Relaxed structures from a DFT study of Be on In's site at the In core of the 30° Shockley partial in InP (F-43m)

They can include metastable forms and reference structures, such as a clean host or a free molecule. Learned potentials proposed many of the starting structures, and made any amorphous part.

The host alone in the dipole's cell (288 In and 288 P atoms), relaxed in r2SCAN:
576
Lattice="22.3452 -20.4671 0.9988 21.172 20.4671 -0.9253 0 0 16.707" pbc="T T T"
P 13.006 9.791 -0.405
In 27.549 7.217 -0.255
P 27.513 9.774 -0.256
In 15.435 10.632 -0.274
In 29.908 10.641 -0.341
P 17.895 6.389 -0.227
P 25.142 6.372 -0.195
In 20.315 7.227 -0.191
P 20.285 9.782 -0.206
In 22.698 10.628 -0.202
P 15.467 13.193 -0.248
P 22.699 13.185 -0.162
In 17.891 14.043 -0.171
In 25.105 14.035 -0.198
In 25.218 3.817 -0.135
P 17.965 16.6 -0.077
P 25.131 16.591 -0.114
In 20.388 17.47 -0.055
In 15.86 0.443 0.035
In 22.94 0.413 0.024
P 13.523 -0.48 0.14
In 27.998 -2.98 0.235
In 13.549 -3.035 0.294
P 30.529 -7.228 0.392
P 32.976 -3.741 0.369
In 11.177 -6.569 0.485
In 32.949 -6.321 0.484
P 11.227 -4.052 0.494
P 8.737 -7.284 0.62
In 6.346 -3.006 0.739
In 35.417 -2.927 0.849
P 6.395 -0.442 0.873
In 4.061 0.47 0.995
P 42.964 -0.44 1.101
In 40.568 0.424 1.168
P 4.408 3.004 1.246
P 35.619 -0.395 1.279
In 6.859 3.834 1.306
P 6.922 6.391 1.422
In 35.926 3.885 1.519
P 9.977 -0.638 1.633
P 35.969 6.437 1.558
In 9.36 7.208 1.618
P 11.893 2.923 1.718
P 33.521 3.126 1.69
In 31.146 7.285 1.703
P 31.13 9.832 1.731
In 11.795 10.675 1.665
In 14.303 3.828 1.845
P 14.244 6.384 1.764
P 28.762 6.385 1.827
P 16.654 9.787 1.825
In 26.312 10.625 1.839
In 28.826 3.824 1.888
P 21.525 6.376 1.904
In 16.669 7.229 1.852
In 23.937 7.222 1.894
P 23.904 9.779 1.883
In 19.075 10.633 1.881
P 19.092 13.191 1.92
P 26.305 13.182 1.876
In 21.507 14.045 1.936
P 31.264 -0.454 1.978
P 19.183 2.976 1.954
P 26.427 2.968 1.957
In 21.597 3.821 1.969
P 21.567 16.602 2.029
In 23.977 17.469 2.001
P 24.175 -0.442 2.11
In 12.246 0.411 2.143
In 19.347 0.426 2.134
In 26.576 0.414 2.071
P 16.946 -0.427 2.186
P 19.53 -17.483 2.299
In 21.936 -16.619 2.251
P 22.006 -14.061 2.336
In 24.421 -13.21 2.342
In 21.995 -6.392 2.34
P 21.929 -3.837 2.263
In 17.102 -2.98 2.3
In 24.342 -2.993 2.27
In 33.509 0.66 2.333
In 17.199 -13.193 2.398
P 24.445 -10.651 2.372
P 17.201 -10.639 2.427
In 19.609 -9.794 2.376
In 26.865 -9.807 2.418
P 19.583 -7.238 2.358
P 26.856 -7.248 2.385
In 14.752 -6.405 2.448
P 14.708 -3.848 2.409
P 29.233 -3.839 2.357
In 31.653 -2.951 2.393
In 29.278 -6.395 2.461
In 9.963 -3.104 2.477
P 31.728 -10.684 2.562
In 12.375 -9.821 2.567
P 12.357 -7.27 2.609
P 34.164 -7.218 2.601
In 7.533 -6.437 2.717
In 36.599 -6.398 2.828
P 7.56 -3.885 2.776
In 7.826 0.43 2.804
P 36.659 -3.839 2.919
In 39.106 -3.008 3.018
P 2.976 -0.439 3.102
P 39.371 -0.459 3.238
In 0.587 0.436 3.162
In 36.979 0.373 3.349
P 8.136 2.93 3.378
P 37.098 2.958 3.572
In 10.593 3.727 3.746
P 10.585 6.31 3.729
In 34.774 7.267 3.664
In 32.38 3.985 3.806
P 32.344 6.514 3.796
In 13.001 7.215 3.835
P 13.006 9.788 3.773
In 29.925 10.656 3.831
In 27.556 7.235 3.917
P 27.524 9.792 3.919
In 15.431 10.638 3.903
P 15.456 13.201 3.929
P 15.526 2.971 3.971
P 30.035 2.967 3.964
In 17.954 3.818 4.027
In 25.218 3.821 4.038
P 17.888 6.375 3.952
P 25.151 6.378 3.979
In 20.308 7.222 3.987
P 20.287 9.78 3.97
In 22.701 10.633 3.975
P 22.715 13.193 4.013
In 17.881 14.042 4.011
In 25.124 14.051 3.978
In 30.123 0.387 4.106
P 22.815 2.97 4.064
P 17.944 16.6 4.113
P 25.192 16.613 4.061
In 20.365 17.465 4.126
P 27.732 -0.452 4.198
P 20.582 -0.438 4.208
In 15.66 0.426 4.237
In 22.976 0.418 4.189
P 23.131 -17.474 4.337
In 25.551 -16.611 4.342
In 20.72 -2.989 4.347
In 18.317 -16.629 4.396
P 25.629 -14.055 4.435
In 20.796 -13.209 4.43
P 23.208 -7.243 4.436
In 18.378 -6.395 4.45
P 18.318 -3.84 4.381
P 25.564 -3.847 4.378
In 27.984 -2.994 4.42
P 13.221 -0.435 4.369
P 18.388 -14.065 4.473
In 28.053 -13.208 4.502
P 20.812 -10.649 4.463
P 28.091 -10.646 4.518
In 16.001 -9.8 4.526
In 23.226 -9.801 4.457
P 15.975 -7.248 4.519
In 25.627 -6.402 4.463
P 32.991 -3.729 4.543
In 13.476 -2.986 4.476
P 13.602 -10.656 4.622
In 30.519 -9.795 4.63
P 30.534 -7.222 4.568
In 11.114 -6.361 4.671
In 32.953 -6.312 4.659
P 11.058 -3.768 4.688
P 8.732 -7.257 4.796
In 6.434 -2.999 4.907
In 35.458 -2.969 5.02
P 6.74 -0.439 4.997
In 4.294 0.428 5.136
In 33.595 0.653 5.132
P 42.883 -0.443 5.292
In 40.493 0.428 5.371
P 4.446 2.983 5.412
P 35.842 -0.471 5.483
In 6.884 3.818 5.464
P 6.934 6.38 5.584
In 35.952 3.894 5.678
P 35.978 6.443 5.741
In 9.364 7.208 5.786
In 11.795 10.676 5.84
P 11.841 2.888 5.926
P 33.565 3.104 5.863
P 14.23 6.361 5.946
In 31.139 7.296 5.902
P 31.127 9.84 5.912
In 14.273 3.797 6.033
In 28.814 3.83 6.031
P 28.756 6.39 6
In 16.658 7.218 6.027
P 16.649 9.778 5.998
In 26.31 10.62 6.016
P 19.19 2.975 6.128
P 26.418 2.969 6.131
In 21.603 3.821 6.144
P 21.527 6.376 6.079
In 23.939 7.22 6.067
P 23.902 9.776 6.059
In 19.072 10.627 6.056
P 19.095 13.185 6.092
P 26.299 13.175 6.058
In 21.509 14.044 6.107
P 31.471 -0.382 6.182
P 21.575 16.603 6.193
In 23.984 17.478 6.158
P 16.968 -0.436 6.282
P 24.148 -0.446 6.302
In 19.363 0.425 6.269
In 26.539 0.415 6.272
In 21.922 -16.616 6.43
P 21.925 -3.839 6.45
P 19.513 -17.48 6.476
P 22 -14.057 6.513
In 24.414 -13.199 6.52
P 24.446 -10.642 6.548
P 19.581 -7.237 6.543
In 21.993 -6.394 6.521
P 14.709 -3.857 6.535
P 29.26 -3.816 6.53
In 17.101 -2.988 6.455
In 24.338 -2.996 6.453
In 17.207 -13.19 6.575
P 17.203 -10.635 6.612
In 19.611 -9.793 6.557
In 26.869 -9.797 6.597
P 26.866 -7.236 6.562
In 14.758 -6.412 6.605
In 29.291 -6.378 6.637
In 31.682 -2.906 6.569
In 12.103 0.404 6.564
P 31.729 -10.685 6.736
In 12.375 -9.826 6.703
P 12.359 -7.277 6.699
P 34.161 -7.217 6.777
In 7.527 -6.452 6.905
In 9.927 -3.102 6.917
In 36.596 -6.401 7.018
P 7.528 -3.904 6.998
P 36.647 -3.844 7.128
In 39.086 -2.993 7.207
P 3.007 -0.427 7.19
In 7.682 0.447 7.23
In 0.611 0.436 7.278
P 39.312 -0.441 7.462
In 36.92 0.453 7.605
P 8.091 2.966 7.581
P 9.933 -0.628 7.743
P 37.099 3.009 7.762
In 34.761 7.28 7.841
In 10.561 3.746 7.943
P 10.575 6.324 7.907
P 13.006 9.791 7.948
In 32.365 3.903 7.954
P 32.352 6.457 7.962
In 12.997 7.219 8.011
In 29.907 10.642 8.013
P 15.555 2.976 8.143
P 29.999 3 8.129
P 17.895 6.388 8.127
In 27.549 7.217 8.098
P 20.285 9.782 8.147
P 27.513 9.774 8.097
In 15.435 10.632 8.079
P 15.467 13.193 8.105
In 30.179 0.452 8.211
P 22.811 2.966 8.245
In 17.968 3.837 8.198
In 25.218 3.817 8.219
P 25.142 6.372 8.158
In 20.314 7.227 8.162
In 22.698 10.628 8.151
P 22.699 13.185 8.191
In 17.891 14.043 8.182
In 25.105 14.035 8.156
P 25.131 16.591 8.24
P 27.785 -0.435 8.344
P 17.966 16.6 8.276
In 20.389 17.47 8.298
P 20.534 -0.433 8.394
In 15.859 0.443 8.388
In 22.94 0.413 8.377
P 23.139 -17.474 8.502
In 25.561 -16.614 8.5
In 20.702 -2.985 8.524
P 13.522 -0.48 8.493
In 18.329 -16.619 8.582
P 25.632 -14.057 8.6
In 20.799 -13.205 8.61
P 20.818 -10.647 8.64
In 23.231 -9.798 8.636
P 23.216 -7.24 8.613
In 18.363 -6.39 8.629
In 25.634 -6.395 8.638
P 18.294 -3.833 8.56
P 25.577 -3.838 8.553
In 13.549 -3.035 8.648
In 27.998 -2.98 8.589
P 18.393 -14.058 8.653
In 28.06 -13.221 8.668
P 28.092 -10.656 8.691
In 15.984 -9.795 8.705
P 15.955 -7.237 8.7
P 30.53 -7.228 8.746
P 32.976 -3.741 8.722
P 13.574 -10.629 8.8
In 30.518 -9.801 8.805
In 11.176 -6.568 8.838
In 32.95 -6.32 8.838
P 11.226 -4.052 8.848
P 8.737 -7.283 8.974
In 6.347 -3.006 9.093
In 35.416 -2.927 9.203
P 6.395 -0.442 9.227
In 4.061 0.47 9.348
P 42.965 -0.439 9.454
In 40.57 0.425 9.521
P 35.62 -0.395 9.634
P 4.408 3.005 9.6
In 6.86 3.835 9.66
P 6.922 6.391 9.775
In 35.926 3.886 9.873
P 35.969 6.438 9.912
P 9.976 -0.637 9.986
P 33.521 3.127 10.044
In 9.36 7.208 9.971
In 11.796 10.675 10.018
P 11.893 2.922 10.072
P 14.244 6.385 10.118
In 31.145 7.286 10.057
P 31.13 9.833 10.084
In 14.303 3.828 10.198
In 28.826 3.824 10.242
P 28.762 6.385 10.181
In 16.67 7.229 10.206
In 23.936 7.222 10.247
P 16.654 9.787 10.178
P 23.904 9.779 10.237
In 19.075 10.633 10.235
In 26.312 10.625 10.192
P 26.305 13.182 10.229
P 31.264 -0.453 10.333
P 19.183 2.976 10.307
P 26.427 2.968 10.311
In 21.596 3.821 10.322
P 21.524 6.376 10.258
P 19.093 13.191 10.274
In 21.507 14.045 10.29
In 26.576 0.414 10.425
P 21.567 16.603 10.383
In 23.977 17.469 10.355
P 16.945 -0.427 10.539
P 24.175 -0.442 10.463
In 12.245 0.411 10.497
In 19.346 0.426 10.487
In 21.936 -16.619 10.604
P 21.928 -3.837 10.617
In 24.342 -2.993 10.624
P 19.53 -17.482 10.652
P 22.006 -14.061 10.689
In 24.421 -13.21 10.695
P 24.445 -10.651 10.726
In 19.609 -9.794 10.729
P 19.583 -7.238 10.712
P 26.856 -7.248 10.739
In 21.995 -6.392 10.693
P 29.233 -3.838 10.711
In 17.102 -2.98 10.653
In 31.653 -2.951 10.747
In 33.509 0.661 10.686
In 17.199 -13.193 10.751
P 17.201 -10.638 10.78
In 26.866 -9.806 10.771
In 14.752 -6.404 10.802
In 29.279 -6.395 10.814
P 14.708 -3.847 10.763
In 9.963 -3.103 10.831
P 31.728 -10.684 10.916
In 12.374 -9.82 10.92
P 12.356 -7.269 10.963
P 34.164 -7.217 10.954
In 7.532 -6.436 11.07
P 7.56 -3.884 11.131
In 36.599 -6.397 11.181
In 7.826 0.431 11.157
P 36.659 -3.839 11.273
In 39.106 -3.008 11.371
P 2.976 -0.438 11.456
In 0.587 0.436 11.516
P 39.372 -0.459 11.591
In 36.981 0.373 11.703
P 8.136 2.931 11.732
P 37.099 2.958 11.925
In 34.773 7.268 12.018
In 10.593 3.727 12.099
P 10.585 6.311 12.082
P 32.344 6.515 12.149
P 13.006 9.788 12.126
In 32.378 3.986 12.159
In 13.001 7.215 12.188
In 29.925 10.657 12.185
P 15.526 2.971 12.324
P 30.035 2.967 12.318
P 17.888 6.375 12.306
P 25.151 6.378 12.332
In 20.308 7.222 12.341
In 27.556 7.235 12.27
P 20.287 9.78 12.324
P 27.524 9.792 12.272
In 15.432 10.638 12.256
In 22.701 10.633 12.329
P 15.456 13.201 12.283
In 25.124 14.051 12.332
P 22.814 2.97 12.417
In 17.954 3.818 12.381
In 25.217 3.822 12.391
P 22.715 13.192 12.367
In 17.881 14.042 12.364
P 25.191 16.613 12.414
In 22.976 0.418 12.542
In 30.122 0.387 12.461
P 17.944 16.599 12.466
In 20.365 17.464 12.48
P 27.731 -0.452 12.551
P 20.581 -0.438 12.561
In 15.66 0.426 12.59
P 23.131 -17.473 12.69
In 18.317 -16.629 12.749
In 25.551 -16.611 12.695
P 18.318 -3.84 12.734
P 25.564 -3.847 12.732
In 20.72 -2.989 12.7
P 13.221 -0.435 12.723
P 18.388 -14.065 12.827
P 25.629 -14.054 12.788
In 20.796 -13.209 12.783
P 20.812 -10.649 12.816
In 23.226 -9.801 12.811
P 23.207 -7.243 12.789
In 18.378 -6.395 12.803
In 25.627 -6.402 12.816
In 13.476 -2.986 12.83
In 27.984 -2.994 12.774
In 28.053 -13.208 12.855
P 28.091 -10.646 12.871
In 16.001 -9.799 12.88
P 15.975 -7.247 12.872
P 30.533 -7.222 12.922
P 32.99 -3.729 12.896
P 13.601 -10.655 12.976
In 30.519 -9.795 12.984
In 11.114 -6.36 13.025
In 32.954 -6.312 13.013
P 11.058 -3.768 13.042
P 8.732 -7.256 13.15
In 6.434 -2.999 13.261
In 35.457 -2.969 13.373
P 6.74 -0.439 13.35
In 4.295 0.429 13.49
In 33.595 0.654 13.485
P 42.884 -0.443 13.645
In 40.494 0.428 13.725
P 35.841 -0.471 13.836
P 4.446 2.983 13.766
In 6.884 3.818 13.818
P 6.934 6.381 13.938
In 35.953 3.895 14.031
P 35.977 6.444 14.094
In 9.364 7.208 14.14
P 33.565 3.105 14.215
In 11.795 10.676 14.194
P 11.841 2.888 14.28
P 14.23 6.361 14.299
In 31.139 7.297 14.255
P 31.127 9.84 14.266
In 14.274 3.797 14.387
In 28.814 3.83 14.384
P 21.527 6.375 14.433
P 28.756 6.39 14.353
In 16.658 7.218 14.38
In 23.939 7.22 14.421
P 16.649 9.778 14.351
P 23.902 9.776 14.413
In 19.072 10.627 14.409
In 26.31 10.62 14.369
P 19.095 13.185 14.445
P 26.299 13.175 14.412
P 31.471 -0.382 14.535
P 19.19 2.975 14.481
P 26.417 2.969 14.484
In 21.603 3.821 14.498
In 21.509 14.044 14.46
P 21.574 16.603 14.547
In 23.983 17.478 14.511
P 16.968 -0.436 14.635
In 19.363 0.425 14.622
In 26.538 0.415 14.626
P 24.148 -0.446 14.655
P 19.513 -17.48 14.829
In 21.922 -16.615 14.783
P 21.925 -3.839 14.803
In 17.102 -2.988 14.809
In 24.338 -2.996 14.806
P 22 -14.057 14.866
In 17.207 -13.189 14.928
In 24.414 -13.199 14.873
P 24.446 -10.641 14.902
In 19.611 -9.792 14.91
P 19.581 -7.237 14.897
P 26.866 -7.236 14.916
In 21.993 -6.394 14.875
P 14.709 -3.857 14.889
P 29.26 -3.815 14.884
In 31.683 -2.906 14.923
In 12.103 0.404 14.919
P 17.203 -10.635 14.965
In 26.868 -9.797 14.951
In 14.758 -6.412 14.959
In 29.291 -6.378 14.99
P 31.729 -10.685 15.09
In 12.374 -9.826 15.056
P 12.359 -7.276 15.052
P 34.161 -7.217 15.13
In 7.527 -6.451 15.259
In 9.927 -3.101 15.271
In 36.595 -6.401 15.372
P 7.528 -3.904 15.352
P 36.647 -3.844 15.481
P 3.007 -0.427 15.543
In 39.085 -2.993 15.561
In 0.61 0.436 15.632
In 7.682 0.448 15.584
P 39.311 -0.442 15.815
P 8.091 2.966 15.934
In 36.919 0.453 15.958
P 9.932 -0.628 16.097
P 37.1 3.008 16.115
In 34.761 7.28 16.194
In 10.561 3.747 16.296
In 32.365 3.902 16.307
P 10.575 6.325 16.261
P 32.353 6.456 16.315
In 12.997 7.219 16.365
P 15.555 2.976 16.497
P 29.998 3.001 16.482
In 30.178 0.453 16.564
P 22.811 2.966 16.598
In 17.969 3.837 16.552
P 20.535 -0.433 16.747
P 27.785 -0.436 16.697
P 23.138 -17.474 16.855
In 18.33 -16.619 16.936
In 25.56 -16.614 16.853
P 18.294 -3.833 16.913
P 25.577 -3.838 16.906
In 20.702 -2.985 16.878
P 18.393 -14.058 17.007
P 25.632 -14.057 16.953
In 20.799 -13.205 16.964
In 28.06 -13.221 17.022
P 28.092 -10.656 17.045
P 20.818 -10.646 16.994
In 23.231 -9.798 16.99
P 23.215 -7.24 16.966
In 18.363 -6.39 16.982
In 25.634 -6.395 16.992
In 15.985 -9.795 17.058
P 15.955 -7.238 17.054
P 13.574 -10.63 17.153
In 30.518 -9.801 17.159
